Relaxed structures: NiGe2

A uniaxial stress strained NiGe2 along [100]. Positive strain is tensile. The atoms and the rest of the lattice relaxed, so that the only stress is the imposed one.

NiGe2 (C2/m), -1.5% uniaxial strain along [100], relaxed in r2SCAN (VASP):
{"group": "C2/m", "cell": {"a": 8.179, "b": 3.679, "c": 6.97, "beta": 121.35}, "sites": [["Ge", "4i", 0.093, 0.5, 0.8931], ["Ge", "4i", 0.173, 0, 0.5625], ["Ni", "4i", 0.1535, 0, 0.1924]]}

NiGe2 (C2/m), -1.5% uniaxial strain along [100], relaxed in PBEsol (VASP):
{"group": "C2/m", "cell": {"a": 8.223, "b": 3.65, "c": 6.9, "beta": 121.34}, "sites": [["Ge", "4i", 0.0922, 0.5, 0.8882], ["Ge", "4i", 0.1717, 0, 0.564], ["Ni", "4i", 0.1509, 0, 0.1906]]}

NiGe2 (C2/m), +1.5% uniaxial strain along [100], relaxed in r2SCAN (VASP):
{"group": "C2/m", "cell": {"a": 8.428, "b": 3.642, "c": 6.962, "beta": 122.16}, "sites": [["Ge", "4i", 0.095, 0.5, 0.8966], ["Ge", "4i", 0.1693, 0, 0.5585], ["Ni", "4i", 0.154, 0, 0.192]]}

NiGe2 (C2/m), +1.5% uniaxial strain along [100], relaxed in PBEsol (VASP):
{"group": "C2/m", "cell": {"a": 8.474, "b": 3.611, "c": 6.889, "beta": 122.12}, "sites": [["Ge", "4i", 0.0933, 0.5, 0.8901], ["Ge", "4i", 0.1682, 0, 0.5602], ["Ni", "4i", 0.1515, 0, 0.1896]]}

NiGe2 (C2/m), +3% uniaxial strain along [100], relaxed in r2SCAN (VASP):
{"group": "C2/m", "cell": {"a": 8.552, "b": 3.624, "c": 6.965, "beta": 122.56}, "sites": [["Ge", "4i", 0.0957, 0.5, 0.8981], ["Ge", "4i", 0.1677, 0, 0.5567], ["Ni", "4i", 0.1541, 0, 0.1918]]}

NiGe2 (C2/m), +3% uniaxial strain along [100], relaxed in PBEsol (VASP):
{"group": "C2/m", "cell": {"a": 8.599, "b": 3.59, "c": 6.888, "beta": 122.48}, "sites": [["Ge", "4i", 0.0936, 0.5, 0.8908], ["Ge", "4i", 0.1665, 0, 0.5585], ["Ni", "4i", 0.1516, 0, 0.1891]]}

NiGe2 (C2/m), +3% uniaxial strain along [100], other dimensions held, relaxed in r2SCAN (VASP):
{"group": "C2/m", "cell": {"a": 8.552, "b": 3.66, "c": 7.02, "beta": 122.52}, "sites": [["Ge", "4i", 0.0959, 0.5, 0.8995], ["Ge", "4i", 0.169, 0, 0.5576], ["Ni", "4i", 0.1542, 0, 0.1923]]}

NiGe2 (C2/m), +3% uniaxial strain along [100], other dimensions held, relaxed in PBEsol (VASP):
{"group": "C2/m", "cell": {"a": 8.599, "b": 3.629, "c": 6.95, "beta": 122.5}, "sites": [["Ge", "4i", 0.0939, 0.5, 0.8924], ["Ge", "4i", 0.168, 0, 0.5594], ["Ni", "4i", 0.1518, 0, 0.1898]]}
